Relaxed structures: Im-3m Nb(100) on Fm-3m MgO(100)

4 cells of Nb(100) on 5 of MgO(100), with [010] along [01-3]; the film is strained by +0.4% and +0.4% in the plane and −0.4% along its normal. The learned potential PET-MAD placed the film on the substrate, for up to three pairs of terminations. DFT then relaxed up to 6 Å on each side of the interface, with the rest of the substrate held and the rest of the film rigid, and the same atoms of each slab alone.

The strained slab of Im-3m Nb(100) alone (Nb28), relaxed in r2SCAN+rVV10:
28
Lattice="2.9591 5.9181 0 -5.9181 2.9591 0 0 0 23.04" pbc="T T F"
Nb -0.728 0.738 6.788
Nb -3.687 2.217 6.788
Nb 0.752 3.697 6.788
Nb -2.208 5.176 6.788
Nb -1.467 2.961 8.212
Nb -4.426 4.44 8.212
Nb 0.013 5.92 8.212
Nb -2.947 7.399 8.212
Nb -0.726 0.744 9.864
Nb -3.685 2.224 9.864
Nb 0.754 3.703 9.864
Nb -2.206 5.183 9.864
Nb -1.464 2.965 11.517
Nb -4.423 4.444 11.517
Nb 0.015 5.924 11.517
Nb -2.944 7.403 11.517
Nb -0.723 0.746 13.173
Nb -3.682 2.226 13.173
Nb 0.756 3.705 13.173
Nb -2.203 5.185 13.173
Nb -1.466 2.962 14.83
Nb -4.425 4.441 14.83
Nb 0.014 5.921 14.83
Nb -2.946 7.4 14.83
Nb -0.728 0.737 16.284
Nb -3.687 2.216 16.284
Nb 0.751 3.696 16.284
Nb -2.208 5.175 16.284
